Relaxed structures from a DFT study of these cases:
- the reaction InCl3(NMe3)* + NMe3(g) → InCl3(NMe3)2* at a top In atom (originally bonded to 5 O) on bare bixbyite In2O3(111)
- the reaction InCl3(NMe3)2* + 3 H* (on O) → In vacancy holding 3 H + InCl3(NMe3)2(g) at a top In atom (originally bonded to 5 O) on bare bixbyite In2O3(111)
- the reaction In* + 3 HCl(g) + 2 NMe3(g) → In vacancy holding 3 H + InCl3(NMe3)2(g) at a top In atom (originally bonded to 5 O) on bare bixbyite In2O3(111)
- the etch reaction 1/2 In2O3(s) + 3 HCl(g) + 2 NMe3(g) → InCl3(NMe3)2(g) + 1.5 H2O(g) of bulk In2O3 (Ia-3)
- a top In atom (originally bonded to 5 O) carrying 3 Cl and 1 NMe3 (the surface has 3 H on its O atoms) on bare bixbyite In2O3(111)
- a top In atom (originally bonded to 5 O) carrying 3 Cl and 2 NMe3 (the surface has 3 H on its O atoms) on bare bixbyite In2O3(111)

They can include metastable forms and reference structures, such as a clean host or a free molecule. Learned potentials proposed many of the starting structures, and made any amorphous part.

A slab (C6Cl3H21In48N2O72), relaxed in r2SCAN+rVV10 with the first 40 atoms held:
152
Lattice="14.3236 0 0 -7.1618 12.4046 0 0 0 27.5" pbc="T T F"
O -0.072 6.263 6
O 1.769 9.211 6
O -1.705 9.331 6
O 3.417 6.011 6.369
O -3.668 6.436 6.37
O 0.243 12.359 6.369
O 10.505 0.03 6.508
O 8.788 2.981 6.468
O 1.933 3.287 6.508
O 5.347 3.3 6.468
O 7.343 6.12 6.468
O 9.039 9.083 6.508
In -0.003 8.268 6.784
In 6.966 1.944 6.857
In 9.152 5.06 6.857
In 5.36 5.396 6.857
In -1.804 5.543 6.966
In 3.259 8.071 6.965
In -1.463 11.191 6.966
In 10.611 2.016 7.104
In 3.6 2.203 7.105
In 1.517 5.307 7.093
In 7.267 8.181 7.105
In -3.327 8.433 7.094
In 1.802 11.065 7.093
In 0.326 2.225 7.333
In -5.4 11.005 7.333
In 5.066 11.575 7.333
O 1.904 0.682 7.372
O 12.775 1.308 7.37
O 6.798 10.41 7.373
O 5.116 0.781 7.595
O 11.085 4.04 7.595
O 5.277 7.579 7.595
O -0.346 4.232 7.854
O 3.665 9.989 7.854
O -3.326 10.585 7.854
O 1.596 7.308 8.069
O -1.633 7.364 8.07
O 0.03 10.133 8.069
O 7.239 2.195 8.943
O 5.429 5.059 8.977
O 8.793 5.162 8.952
O 10.527 1.815 9.222
O 3.477 2.387 9.249
O 7.477 8.206 9.236
O 1.982 11.626 9.349
O 1.954 4.845 9.414
O -3.922 8.302 9.363
O 0.302 1.988 9.472
O -5.6 11.15 9.473
O 5.277 11.678 9.469
In 10.528 4 9.737
In 2.05 0.842 9.831
In 5.359 1.319 9.792
In 12.577 1.361 9.828
In 5.579 7.111 9.764
In 6.845 10.218 9.821
In 0.004 4.138 9.976
In 7.133 4.13 9.98
In -3.588 10.344 9.963
In 3.574 10.327 9.97
In 8.719 1.142 10.139
In 1.748 6.89 10.107
In -2.054 7.447 10.11
In 0.307 10.44 10.108
In 8.963 6.978 10.165
In 3.825 4.227 10.34
O -0.313 6.293 10.488
O 1.882 8.974 10.487
O -1.588 9.532 10.47
O -1.943 3.407 10.574
O 5.177 9.024 10.587
O -3.257 12.379 10.601
O 6.837 0.046 10.699
O 10.844 5.895 10.71
O 3.789 6.445 10.764
O 5.577 3.09 11.044
O 8.884 3.252 10.955
O 7.1 6.083 10.998
O 1.645 0.956 11.892
O 12.697 0.965 11.884
O 7.107 10.564 11.872
O 0.279 4.051 12.107
O -3.855 10.091 12.094
O 3.482 10.68 12.09
O 9.09 0.733 12.233
O 9.203 7.52 12.34
O 3.151 4.246 12.438
H 6.436 2.548 12.54
O 0.336 10.241 12.514
In -0.369 6.055 12.621
O -1.934 7.601 12.592
In 2.079 9.113 12.628
In -1.783 9.681 12.597
O 1.479 7 12.653
In 7.148 0.009 12.825
In -1.552 2.971 12.844
In 10.713 6.09 12.835
In 5.335 9.607 12.846
In -3.865 12.211 12.824
In 3.557 6.261 12.876
In 11.027 0.185 12.984
In 1.746 2.78 13.011
In 9.021 2.897 13.02
In 8.6 9.511 12.974
In 14.3 0.02 13.146
In 7.409 6.404 13.063
O 6.98 2.164 13.282
H 5.465 4.632 13.315
O -1.876 11.624 13.415
O -1.973 4.988 13.458
O 8.964 4.986 13.469
O 3.788 8.25 13.466
O 10.901 2.252 13.629
O 5.501 5.566 13.574
O 6.918 8.359 13.607
H 4.213 2.182 13.757
O 3.399 1.686 13.911
O -5.487 11.356 13.948
O 0.022 2.011 13.963
O 5.373 11.465 13.959
Cl 1.544 12.003 15.088
H 6.337 1.419 15.453
H 11.21 1.076 15.738
H -1.195 11.463 15.797
H 4.052 11.03 15.981
H 4.854 1.677 16.385
C 5.943 1.589 16.454
H 12.681 0.902 16.71
C 11.601 1.074 16.753
C -1.496 11.631 16.83
H 6.368 2.507 16.854
H -2.586 11.743 16.85
C 4.211 11.089 17.055
H 11.393 2.042 17.204
H 5.283 10.958 17.235
N 6.297 0.46 17.34
In 8.627 0.228 17.523
H -1.199 10.79 17.456
N 10.952 0.012 17.555
H 3.653 10.313 17.576
Cl 8.804 2.513 18.188
C 5.792 0.736 18.7
H 4.706 0.871 18.667
C 11.372 0.148 18.966
H 12.463 0.076 19.029
Cl 1.198 10.746 18.961
H 6.259 1.643 19.081
H 11.05 1.115 19.347
H -1.129 12.302 19.351
H 3.761 11.755 19.556

A slab (C6Cl3H21In48N2O72), relaxed in r2SCAN+rVV10 with the first 40 atoms held:
152
Lattice="14.3236 0 0 -7.1618 12.4046 0 0 0 27.5" pbc="T T F"
O -0.072 6.263 6
O 1.769 9.211 6
O -1.705 9.331 6
O 3.417 6.011 6.369
O -3.668 6.436 6.37
O 0.243 12.359 6.369
O 10.505 0.03 6.508
O 8.788 2.981 6.468
O 1.933 3.287 6.508
O 5.347 3.3 6.468
O 7.343 6.12 6.468
O 9.039 9.083 6.508
In -0.003 8.268 6.784
In 6.966 1.944 6.857
In 9.152 5.06 6.857
In 5.36 5.396 6.857
In -1.804 5.543 6.966
In 3.259 8.071 6.965
In -1.463 11.191 6.966
In 10.611 2.016 7.104
In 3.6 2.203 7.105
In 1.517 5.307 7.093
In 7.267 8.181 7.105
In -3.327 8.433 7.094
In 1.802 11.065 7.093
In 0.326 2.225 7.333
In -5.4 11.005 7.333
In 5.066 11.575 7.333
O 1.904 0.682 7.372
O 12.775 1.308 7.37
O 6.798 10.41 7.373
O 5.116 0.781 7.595
O 11.085 4.04 7.595
O 5.277 7.579 7.595
O -0.346 4.232 7.854
O 3.665 9.989 7.854
O -3.326 10.585 7.854
O 1.596 7.308 8.069
O -1.633 7.364 8.07
O 0.03 10.133 8.069
O 7.221 2.19 8.947
O 8.79 5.151 8.933
O 5.442 4.999 8.98
O 10.53 1.801 9.224
O 7.474 8.198 9.225
O 3.522 2.383 9.26
O 1.922 4.87 9.334
O 1.982 11.64 9.34
O -3.918 8.313 9.351
O 0.322 1.995 9.473
O -5.607 11.177 9.484
O 5.28 11.695 9.481
In 5.354 1.251 9.743
In 10.533 3.985 9.736
In 12.596 1.368 9.807
In 5.567 7.109 9.771
In 6.841 10.208 9.789
In 2.03 0.871 9.902
In 7.187 4.129 9.953
In 0.001 4.17 9.985
In -3.593 10.339 9.969
In 3.569 10.331 9.968
In 1.719 6.907 10.136
In 8.962 6.978 10.128
In -2.042 7.443 10.127
In 0.307 10.448 10.11
In 8.723 1.134 10.164
In 3.776 4.291 10.212
O -1.934 3.377 10.535
O -0.337 6.27 10.526
O 1.877 9.017 10.465
O -1.585 9.554 10.476
O 10.815 5.894 10.642
O 5.183 9.035 10.561
O -3.303 12.399 10.633
O 6.819 0.038 10.681
O 3.791 6.465 10.731
O 8.892 3.223 10.958
O 7.091 6.06 10.971
O 5.656 3.017 11.06
O 7.117 10.514 11.841
O 12.824 1.01 11.92
O 1.577 1.029 12.013
H 5.987 2.768 11.968
O 0.293 4.023 12.1
O -3.86 10.077 12.089
O 3.532 10.666 12.098
O 3.223 4.193 12.201
O 9.101 0.638 12.253
O 9.166 7.502 12.282
O 1.519 6.985 12.448
O -1.968 7.59 12.529
In 2.085 9.087 12.608
In -1.756 9.656 12.616
O 0.362 10.269 12.578
In -0.359 6.055 12.75
In 7.068 0.088 12.819
In -1.546 3.002 12.782
In 10.656 6.087 12.766
In 5.327 9.558 12.845
In -3.86 12.184 12.835
In 11.073 0.189 12.936
In 3.508 6.168 12.91
In 8.608 9.46 12.948
In 7.38 6.368 13.05
In 7.167 12.323 13.041
In 8.929 2.849 13.057
In 1.841 2.923 13.106
O 6.995 2.108 13.334
O -2.099 4.928 13.253
O 3.787 8.205 13.426
O -1.897 11.585 13.414
O 8.934 4.975 13.462
O 10.896 2.23 13.561
H 5.486 4.601 13.582
O 5.492 5.569 13.584
O 6.922 8.338 13.594
O 3.414 1.619 13.898
O -5.504 11.317 13.926
O 5.426 11.488 13.934
H 4.284 2.024 14.003
O 0.042 2.491 14.331
Cl 2.599 4.531 15.101
H 11.48 3.991 15.186
Cl -0.256 6.138 15.283
H 1.818 0.666 15.451
H 12.111 1.638 15.509
In 0.264 3.581 16.145
H 0.272 0.23 16.205
C 11.429 4.107 16.264
C 1.312 0.496 16.393
H 3.264 2.204 16.377
H -2.623 5.129 16.526
C 11.998 1.788 16.579
H 10.407 3.898 16.602
H 10.954 1.598 16.854
N 12.364 3.174 16.929
H -5.355 12.064 16.9
H 12.636 1.089 17.116
N 1.396 1.714 17.215
C 2.822 2.081 17.362
H 3.347 1.28 17.896
H 2.901 3.011 17.921
Cl 0.808 4.794 18.178
C 12.212 3.364 18.385
H -0.144 1.029 18.483
C 0.867 1.424 18.559
H -1.855 4.386 18.648
H 11.173 3.154 18.664
H -1.452 2.694 18.928
H 1.493 0.663 19.04
H 0.871 2.333 19.157

A slab (C6Cl3H21In48N2O72), relaxed in r2SCAN+rVV10 with the first 40 atoms held:
152
Lattice="14.3236 0 0 -7.1618 12.4046 0 0 0 27.5" pbc="T T F"
O -0.072 6.263 6
O 1.769 9.211 6
O -1.705 9.331 6
O 3.417 6.011 6.369
O -3.668 6.436 6.37
O 0.243 12.359 6.369
O 10.505 0.03 6.508
O 8.788 2.981 6.468
O 1.933 3.287 6.508
O 5.347 3.3 6.468
O 7.343 6.12 6.468
O 9.039 9.083 6.508
In -0.003 8.268 6.784
In 6.966 1.944 6.857
In 9.152 5.06 6.857
In 5.36 5.396 6.857
In -1.804 5.543 6.966
In 3.259 8.071 6.965
In -1.463 11.191 6.966
In 10.611 2.016 7.104
In 3.6 2.203 7.105
In 1.517 5.307 7.093
In 7.267 8.181 7.105
In -3.327 8.433 7.094
In 1.802 11.065 7.093
In 0.326 2.225 7.333
In -5.4 11.005 7.333
In 5.066 11.575 7.333
O 1.904 0.682 7.372
O 12.775 1.308 7.37
O 6.798 10.41 7.373
O 5.116 0.781 7.595
O 11.085 4.04 7.595
O 5.277 7.579 7.595
O -0.346 4.232 7.854
O 3.665 9.989 7.854
O -3.326 10.585 7.854
O 1.596 7.308 8.069
O -1.633 7.364 8.07
O 0.03 10.133 8.069
O 7.184 2.226 8.977
O 5.44 5.011 9.005
O 8.81 5.159 8.953
O 10.51 1.834 9.233
O 7.48 8.197 9.231
O 3.529 2.395 9.259
O -3.924 8.29 9.338
O 1.968 11.652 9.34
O 1.922 4.87 9.371
O 0.312 1.992 9.467
O -5.604 11.148 9.465
O 5.277 11.683 9.461
In 2.05 0.84 9.822
In 5.368 1.225 9.751
In 12.577 1.355 9.85
In 10.524 3.984 9.769
In 5.583 7.124 9.76
In 6.843 10.22 9.824
In -0.008 4.142 9.97
In 7.189 4.154 9.984
In -3.599 10.323 9.954
In 3.573 10.349 9.972
In 1.718 6.932 10.107
In -2.055 7.45 10.109
In 0.305 10.468 10.125
In 8.717 1.157 10.192
In 8.974 6.984 10.164
In 3.753 4.279 10.262
O -1.594 9.536 10.44
O -0.317 6.292 10.478
O 1.899 9 10.482
O -1.933 3.402 10.573
O 5.183 9.029 10.579
O -3.262 12.359 10.558
O 10.846 5.889 10.704
O 3.774 6.463 10.71
O 6.846 0.086 10.77
O 8.845 3.266 11.04
O 7.091 6.079 10.99
O 5.543 3.064 11.086
O 12.754 0.947 11.888
O 1.701 0.975 11.878
O 7.128 10.562 11.864
H 5.458 2.894 12.036
O 0.324 4.064 12.09
O -3.858 10.075 12.068
O 3.516 10.705 12.08
O 9.117 0.752 12.23
O 9.215 7.526 12.313
O 3.2 4.259 12.373
O 0.334 10.226 12.443
In -0.357 6.062 12.613
O 1.486 7.02 12.614
O -1.935 7.597 12.558
In 2.096 9.171 12.64
In -1.773 9.677 12.576
In -1.493 2.966 12.843
In 10.723 6.076 12.83
In 3.549 6.298 12.823
In -3.835 12.186 12.801
In 5.351 9.633 12.857
In 11.044 0.189 13.047
In 1.807 2.787 12.992
In 7.433 6.433 13.048
In 8.612 9.517 12.973
In 0.065 12.392 12.962
In 0.007 0.029 13.159
In 9.044 2.866 13.175
H 5.438 4.699 13.402
O -1.945 4.994 13.447
O 3.795 8.267 13.444
O -1.86 11.602 13.35
O 10.987 2.264 13.547
O 8.963 5.013 13.469
O 5.491 5.653 13.545
O 6.935 8.369 13.616
O 3.528 1.693 13.765
O -5.46 11.36 13.935
O 7.289 1.931 13.975
O 0.1 2.031 13.956
O 5.421 11.467 13.963
H 3.817 1.559 14.676
H 5.201 3.306 14.89
Cl 1.687 11.682 14.957
H 7.367 4.728 15.357
C 4.965 3.593 15.914
H 4.487 4.579 15.922
In 7.456 1.584 16.058
Cl 9.479 2.915 16.208
H 4.288 2.853 16.333
Cl 5.363 0.416 16.431
C 6.974 4.828 16.368
H 6.336 5.718 16.432
N 6.199 3.625 16.72
H 7.823 4.925 17.04
H 2.956 12.095 17.221
H 0.86 10.844 17.361
H 10.244 1.256 18.033
C 9.791 0.271 18.08
N 8.32 0.395 18.067
C 5.818 3.706 18.137
C 0.576 11.453 18.216
H 5.185 4.586 18.311
H -0.506 11.523 18.26
H 5.263 2.81 18.415
H 6.711 3.794 18.754
H 2.939 12.169 19.002
H 8.347 2.21 19.118
H 0.957 10.991 19.136
C 7.911 1.216 19.214
H 6.825 1.284 19.242
H 8.262 0.766 20.152

A slab (C6Cl3H21In48N2O72), relaxed in r2SCAN+rVV10 with the first 40 atoms held:
152
Lattice="14.3236 0 0 -7.1618 12.4046 0 0 0 27.5" pbc="T T F"
O -0.072 6.263 6
O 1.769 9.211 6
O -1.705 9.331 6
O 3.417 6.011 6.369
O -3.668 6.436 6.37
O 0.243 12.359 6.369
O 10.505 0.03 6.508
O 8.788 2.981 6.468
O 1.933 3.287 6.508
O 5.347 3.3 6.468
O 7.343 6.12 6.468
O 9.039 9.083 6.508
In -0.003 8.268 6.784
In 6.966 1.944 6.857
In 9.152 5.06 6.857
In 5.36 5.396 6.857
In -1.804 5.543 6.966
In 3.259 8.071 6.965
In -1.463 11.191 6.966
In 10.611 2.016 7.104
In 3.6 2.203 7.105
In 1.517 5.307 7.093
In 7.267 8.181 7.105
In -3.327 8.433 7.094
In 1.802 11.065 7.093
In 0.326 2.225 7.333
In -5.4 11.005 7.333
In 5.066 11.575 7.333
O 1.904 0.682 7.372
O 12.775 1.308 7.37
O 6.798 10.41 7.373
O 5.116 0.781 7.595
O 11.085 4.04 7.595
O 5.277 7.579 7.595
O -0.346 4.232 7.854
O 3.665 9.989 7.854
O -3.326 10.585 7.854
O 1.596 7.308 8.069
O -1.633 7.364 8.07
O 0.03 10.133 8.069
O 7.188 2.219 8.977
O 5.453 5.025 8.987
O 8.816 5.163 8.954
O 10.514 1.83 9.222
O 3.527 2.389 9.242
O 7.479 8.201 9.234
O 1.915 4.873 9.328
O 1.979 11.653 9.336
O -3.907 8.32 9.382
O 0.327 1.981 9.478
O -5.598 11.169 9.479
O 5.274 11.679 9.458
In 5.354 1.245 9.747
In 10.539 4.003 9.746
In 12.585 1.362 9.796
In 5.564 7.116 9.786
In 6.849 10.221 9.818
In 2.07 0.858 9.899
In 0.007 4.138 9.976
In 7.186 4.164 9.981
In 3.576 10.339 9.97
In -3.593 10.361 9.988
In 1.726 6.911 10.125
In -2.042 7.452 10.119
In 0.312 10.45 10.092
In 8.726 1.151 10.162
In 3.755 4.286 10.206
In 8.975 6.996 10.174
O -0.343 6.267 10.479
O 1.865 9.023 10.463
O -1.568 9.55 10.493
O -1.941 3.394 10.56
O 5.183 9.036 10.578
O -3.24 12.381 10.589
O 6.854 0.049 10.713
O 10.843 5.897 10.706
O 3.774 6.443 10.754
O 8.873 3.233 10.996
O 7.113 6.084 10.991
O 5.615 3.056 11.06
O 12.729 0.944 11.832
O 7.128 10.562 11.86
O 1.764 1.003 11.98
H 5.352 3.17 11.988
O 0.31 4.036 12.086
O -3.848 10.137 12.132
O 3.488 10.669 12.09
O 3.245 4.089 12.219
O 9.11 0.691 12.257
O 9.217 7.516 12.333
O 1.482 7 12.447
In -0.332 6.023 12.64
O -1.915 7.604 12.6
In 2.101 9.078 12.604
In -1.791 9.692 12.613
O 0.351 10.239 12.656
In -1.522 2.966 12.809
In 10.738 6.102 12.833
In 0 12.386 12.816
In 3.481 6.103 12.944
In 5.331 9.563 12.862
In 11.09 0.173 12.952
In 8.609 9.501 12.968
In -3.894 12.277 13.027
In -0.007 0.012 13.105
In 9.09 2.897 13.078
In 7.413 6.393 13.07
In 1.798 2.865 13.163
O -1.964 4.976 13.438
O 3.784 8.177 13.403
O -1.887 11.668 13.399
O 8.991 4.987 13.472
O 5.517 5.582 13.475
O 10.959 2.22 13.611
O 6.941 8.356 13.596
O 7.348 1.88 13.766
O -0.015 1.983 13.917
O 5.402 11.441 13.933
O -5.521 11.308 14.004
H 5.488 4.899 14.173
H 6.676 2.313 14.339
O 3.046 1.606 14.418
Cl 2.056 4.969 14.9
H 5.749 0.41 15.603
H 0.805 0.48 15.564
Cl 5.552 3.403 15.603
H 0.245 2.814 15.825
H -2.75 11.688 15.84
In 3.357 2.269 16.335
C -1.924 12.196 16.336
C 0.664 0.387 16.633
H -1.229 11.449 16.739
H 13.924 0.241 16.851
C 0.305 2.749 16.91
H -5.941 11.921 16.979
N 1.169 1.606 17.285
H -0.708 2.577 17.295
H 0.71 3.662 17.342
N 4.716 0.645 17.413
H 6.449 1.845 17.426
H -4.033 11.749 17.886
C 5.84 1.285 18.129
Cl 3.391 3.793 18.202
C -3.182 12.218 18.375
H 6.445 0.51 18.614
C 1.067 1.448 18.747
H -2.525 11.434 18.77
H 5.445 1.972 18.874
H 0.008 1.393 19.026
H 1.546 0.526 19.062
H 3.641 0.437 19.199
H 1.531 2.298 19.241

A slab (C6Cl3H21In48N2O72), relaxed in r2SCAN+rVV10 with the first 40 atoms held:
152
Lattice="14.3236 0 0 -7.1618 12.4046 0 0 0 27.5" pbc="T T F"
O -0.072 6.263 6
O 1.769 9.211 6
O -1.705 9.331 6
O 3.417 6.011 6.369
O -3.668 6.436 6.37
O 0.243 12.359 6.369
O 10.505 0.03 6.508
O 8.788 2.981 6.468
O 1.933 3.287 6.508
O 5.347 3.3 6.468
O 7.343 6.12 6.468
O 9.039 9.083 6.508
In -0.003 8.268 6.784
In 6.966 1.944 6.857
In 9.152 5.06 6.857
In 5.36 5.396 6.857
In -1.804 5.543 6.966
In 3.259 8.071 6.965
In -1.463 11.191 6.966
In 10.611 2.016 7.104
In 3.6 2.203 7.105
In 1.517 5.307 7.093
In 7.267 8.181 7.105
In -3.327 8.433 7.094
In 1.802 11.065 7.093
In 0.326 2.225 7.333
In -5.4 11.005 7.333
In 5.066 11.575 7.333
O 1.904 0.682 7.372
O 12.775 1.308 7.37
O 6.798 10.41 7.373
O 5.116 0.781 7.595
O 11.085 4.04 7.595
O 5.277 7.579 7.595
O -0.346 4.232 7.854
O 3.665 9.989 7.854
O -3.326 10.585 7.854
O 1.596 7.308 8.069
O -1.633 7.364 8.07
O 0.03 10.133 8.069
O 7.189 2.216 8.978
O 5.455 5.024 8.986
O 8.816 5.163 8.955
O 10.513 1.828 9.222
O 3.527 2.385 9.242
O 7.48 8.199 9.234
O 1.916 4.872 9.325
O 1.979 11.65 9.339
O -3.907 8.318 9.381
O 0.324 1.983 9.474
O -5.595 11.166 9.478
O 5.275 11.679 9.459
In 5.354 1.244 9.748
In 10.539 4.002 9.746
In 12.585 1.362 9.798
In 5.565 7.116 9.786
In 6.85 10.22 9.819
In 2.064 0.857 9.887
In 0.005 4.139 9.975
In 7.187 4.163 9.98
In 3.577 10.339 9.971
In -3.59 10.358 9.987
In 1.727 6.909 10.126
In -2.041 7.451 10.119
In 0.313 10.447 10.093
In 8.727 1.15 10.163
In 3.757 4.287 10.201
In 8.974 6.995 10.176
O -0.34 6.269 10.48
O 1.866 9.02 10.466
O -1.568 9.549 10.495
O -1.942 3.394 10.561
O 5.184 9.036 10.577
O -3.243 12.382 10.602
O 6.85 0.046 10.714
O 10.843 5.896 10.707
O 3.776 6.444 10.754
O 8.874 3.232 10.995
O 7.112 6.082 10.994
O 5.613 3.057 11.056
O 12.734 0.945 11.835
O 7.133 10.557 11.861
O 1.738 0.996 11.96
H 5.365 3.162 11.988
O 0.305 4.036 12.082
O -3.844 10.129 12.126
O 3.492 10.666 12.094
O 3.24 4.094 12.21
O 9.113 0.686 12.256
O 9.216 7.513 12.336
O 1.484 6.996 12.456
In -0.333 6.022 12.641
O -1.914 7.602 12.602
In 2.105 9.074 12.605
In -1.788 9.687 12.618
O 0.354 10.237 12.655
In -1.521 2.966 12.811
In 10.737 6.099 12.834
In 0.001 12.384 12.817
In 3.487 6.097 12.946
In 5.335 9.562 12.863
In 11.094 0.171 12.953
In 8.612 9.499 12.971
In -3.89 12.272 12.98
In 0.004 0.013 13.101
In 1.796 2.863 13.147
In 9.09 2.895 13.078
In 7.411 6.389 13.074
O -1.964 4.976 13.441
O 3.789 8.171 13.402
O -1.887 11.66 13.417
O 8.991 4.985 13.471
O 5.519 5.57 13.489
O 10.959 2.218 13.611
O 6.942 8.354 13.601
O 7.335 1.889 13.739
O -0.011 1.991 13.924
O 5.411 11.443 13.932
O -5.508 11.31 13.999
H 5.495 4.894 14.196
O 3.101 1.605 14.327
H 6.678 2.312 14.339
Cl 2.073 4.93 14.909
H 5.677 0.024 15.393
H 0.241 0.756 15.58
Cl 5.605 3.392 15.644
H -3.664 11.437 15.942
H 0.2 2.948 16.034
In 3.399 2.2 16.257
C 5.88 0.203 16.449
H -6.051 11.946 16.537
C 0.491 0.432 16.584
H 6.484 1.098 16.569
H -0.75 11.742 16.865
C -3.349 11.537 16.982
H 13.884 0.207 17.121
C 0.356 2.761 17.095
N 4.597 0.368 17.16
N 1.192 1.547 17.25
H -2.747 10.667 17.27
H -0.619 2.589 17.567
H 0.85 3.607 17.569
H -4.235 11.568 17.611
Cl 3.473 3.673 18.164
C 4.885 0.591 18.59
C 1.289 1.245 18.689
H 5.473 1.5 18.697
H 1.792 0.29 18.839
H -1.719 12.142 18.991
H 3.959 0.716 19.145
H 0.279 1.16 19.109
H 1.833 2.036 19.199

A molecule (C6Cl3H18InN2), relaxed in r2SCAN+rVV10:
30
C6Cl3H18InN2
In -0.001 0 0
Cl -2.057 -1.233 -0.006
Cl -0.04 2.395 0.118
Cl 2.094 -1.161 -0.111
N -0.063 0.115 -2.363
C 1.118 0.853 -2.843
C -0.054 -1.25 -2.916
C -1.289 0.814 -2.784
H 2.02 0.335 -2.52
H 1.109 1.857 -2.423
H 1.103 0.913 -3.938
H -0.079 -1.211 -4.011
H -0.926 -1.789 -2.552
H 0.85 -1.763 -2.591
H -1.328 0.875 -3.878
H -1.293 1.817 -2.363
H -2.157 0.266 -2.42
N 0.062 -0.115 2.363
C 1.265 0.581 2.851
C 0.102 -1.528 2.779
C -1.142 0.531 2.913
H 2.15 0.105 2.431
H 1.309 0.531 3.946
H 1.23 1.621 2.535
H 0.128 -1.595 3.873
H -0.784 -2.037 2.405
H 0.992 -1.998 2.364
H -1.17 1.57 2.591
H -2.026 0.014 2.543
H -1.124 0.487 4.008
